Relaxed point defects in Ag2HgGeTeSe3 (Cm)

Each is one defect in a periodic cell, named by the atoms that it adds and removes. Nearby atoms may have rearranged, and its site needn't be the most stable one. Unless it was free, the lattice is the bulk crystal's, which may come from another functional.

One interstitial Li atom (Ag12Ge6Hg6LiSe18Te6, charge +1), relaxed in r2SCAN+rVV10:
49
Lattice="8.4717 -4.1739 -6.0052 4.3979 -8.3478 6.0854 -4.3979 -8.3478 -6.0854" pbc="T T T"
Hg 6.063 -12.462 -9.118
Se 4.201 -8.293 -7.883
Te 3.83 -12.519 -7.505
Ag 0.154 -10.692 -6.113
Ag 4.382 -10.17 -6.131
Ag 4.297 -14.804 -5.96
Ag 4.377 -6.574 -5.952
Se 6.388 -18.947 -4.619
Se 2.06 -14.754 -4.618
Se 6.447 -14.438 -4.608
Se -2.054 -10.533 -4.65
Se 2.196 -10.216 -4.624
Se 2.13 -6.405 -4.61
Se -2.094 -6.042 -4.612
Se 6.503 -6.009 -4.62
Se 6.427 -10.605 -4.545
Ge 6.223 -12.564 -3.165
Ge 1.96 -8.317 -3.193
Hg 6.161 -16.706 -3.108
Ge 10.565 -16.669 -3.102
Hg 1.876 -12.462 -3.144
Li 8.476 -10.344 -3.114
Hg 6.032 -8.129 -3.1
Hg 1.881 -4.132 -3.114
Ge 6.257 -4.131 -3.146
Hg 10.582 -12.642 -2.973
Se 4.298 -12.513 -1.818
Se 0.027 -8.347 -1.837
Se 8.622 -8.22 -1.836
Se 4.311 -4.192 -1.81
Te 3.948 -16.711 -1.461
Te -0.311 -12.535 -1.457
Te -0.336 -4.148 -1.468
Te 8.23 -12.573 -1.436
Te 3.891 -8.449 -1.429
Ag 4.464 -14.389 -0.058
Ag 0.187 -10.21 -0.056
Ag 8.737 -10.161 -0.102
Ag 0.189 -6.483 -0.06
Ag 4.401 -6.115 -0.087
Ag 0.272 -1.854 -0.055
Ag 0.198 -14.817 0.083
Ag 4.528 -10.763 0.077
Se 2.268 -10.619 1.429
Se 6.598 -10.217 1.483
Se 2.23 -6.051 1.526
Ge 6.385 -8.309 2.905
Ge 2.171 -4.053 2.882
Se 4.473 -8.295 4.308

One interstitial Li atom (Ag12Ge6Hg6LiSe18Te6, charge -1), loosely relaxed in r2SCAN+rVV10:
49
Lattice="8.4717 -4.1739 -6.0052 4.3979 -8.3478 6.0854 -4.3979 -8.3478 -6.0854" pbc="T T T"
Hg 5.816 -12.506 -9.151
Se 4.107 -8.329 -7.857
Te 3.726 -12.597 -7.362
Ag 0.09 -10.772 -6.124
Ag 4.37 -10.214 -6.103
Ag 4.472 -6.543 -6.025
Ag 4.571 -14.965 -5.936
Se 2.258 -14.844 -4.615
Se 6.659 -14.448 -4.552
Se 2.224 -6.318 -4.556
Se 6.549 -18.92 -4.515
Se -2.072 -10.578 -4.536
Se 2.113 -10.127 -4.537
Se -2.114 -6.082 -4.541
Se 6.525 -5.995 -4.547
Se 6.396 -10.557 -4.448
Hg 1.307 -12.573 -3.542
Hg 1.523 -4.093 -3.258
Hg 5.962 -16.669 -3.16
Hg 10.275 -12.547 -3.213
Ge 10.484 -16.679 -3.051
Ge 6.343 -12.577 -3.098
Li 4.133 -10.474 -3.089
Ge 1.879 -8.191 -3.11
Hg 6.027 -8.134 -3.062
Ge 6.209 -4.117 -3.076
Ge 10.472 -8.323 -3.049
Se 4.268 -12.657 -1.951
Se 4.193 -4.207 -1.875
Se -0.08 -8.249 -1.794
Se 8.507 -8.327 -1.746
Te -0.448 -12.543 -1.369
Te -0.458 -4.036 -1.353
Te 3.885 -16.68 -1.339
Te 8.255 -12.5 -1.327
Te 3.839 -8.329 -1.299
Ag 0.392 -10.174 -0.15
Ag 4.571 -10.854 -0.079
Ag 0.303 -14.956 -0.037
Ag 0.182 -6.377 -0.005
Ag 0.327 -1.626 0.033
Ag 4.505 -14.269 0.094
Ag 8.882 -10.125 0.091
Ag 4.54 -5.848 0.093
Se 2.356 -10.64 1.468
Se 6.601 -10.258 1.474
Se 2.262 -6.048 1.496
Ge 6.37 -8.365 2.933
Se 4.364 -8.332 4.165

One interstitial Li atom (Ag12Ge6Hg6LiSe18Te6, atomic moments summing to 0.6 μB), loosely relaxed in r2SCAN+rVV10:
49
Lattice="8.4717 -4.1739 -6.0052 4.3979 -8.3478 6.0854 -4.3979 -8.3478 -6.0854" pbc="T T T"
Hg 5.913 -12.537 -9.113
Se 4.173 -8.367 -7.844
Te 3.773 -12.414 -7.366
Ag 4.494 -14.821 -6.208
Ag 0.004 -10.739 -6.056
Ag 4.37 -10.064 -5.869
Ag 4.327 -6.666 -5.848
Se 2.277 -14.826 -4.648
Se 6.459 -14.472 -4.551
Se -2.197 -10.65 -4.559
Se 6.441 -18.917 -4.547
Se 6.558 -10.661 -4.543
Se 2.046 -10.231 -4.538
Se 2.021 -6.457 -4.529
Se -2.059 -6.096 -4.55
Se 6.506 -5.978 -4.539
Li 8.033 -8.203 -4.31
Hg 5.241 -8.366 -3.594
Hg 1.906 -12.608 -3.191
Hg 1.876 -4.114 -3.154
Hg 6.088 -16.688 -3.1
Ge 10.516 -16.696 -3.078
Ge 6.353 -12.561 -3.117
Hg 10.41 -12.562 -3.088
Ge 1.754 -8.352 -3.055
Ge 6.283 -4.103 -3.084
Se 4.357 -12.446 -1.856
Se 8.62 -8.38 -1.84
Se 4.299 -4.224 -1.803
Se -0.168 -8.366 -1.709
Te -0.332 -4.123 -1.46
Te 3.921 -16.718 -1.393
Te -0.192 -12.581 -1.389
Te 8.273 -12.672 -1.337
Te 3.686 -8.345 -1.299
Ag 4.459 -14.32 -0.1
Ag 8.829 -10.279 -0.091
Ag 0.196 -1.725 -0.106
Ag 4.59 -10.661 -0.012
Ag 0.228 -10.234 0.048
Ag 0.304 -6.437 -0.04
Ag 4.572 -6.031 0.025
Ag 0.244 -14.956 0.132
Se 2.345 -10.639 1.469
Se 6.636 -10.229 1.479
Se 2.341 -6.065 1.523
Ge 6.405 -8.333 2.922
Ge 2.212 -4.193 3.04
Se 4.425 -8.242 4.194
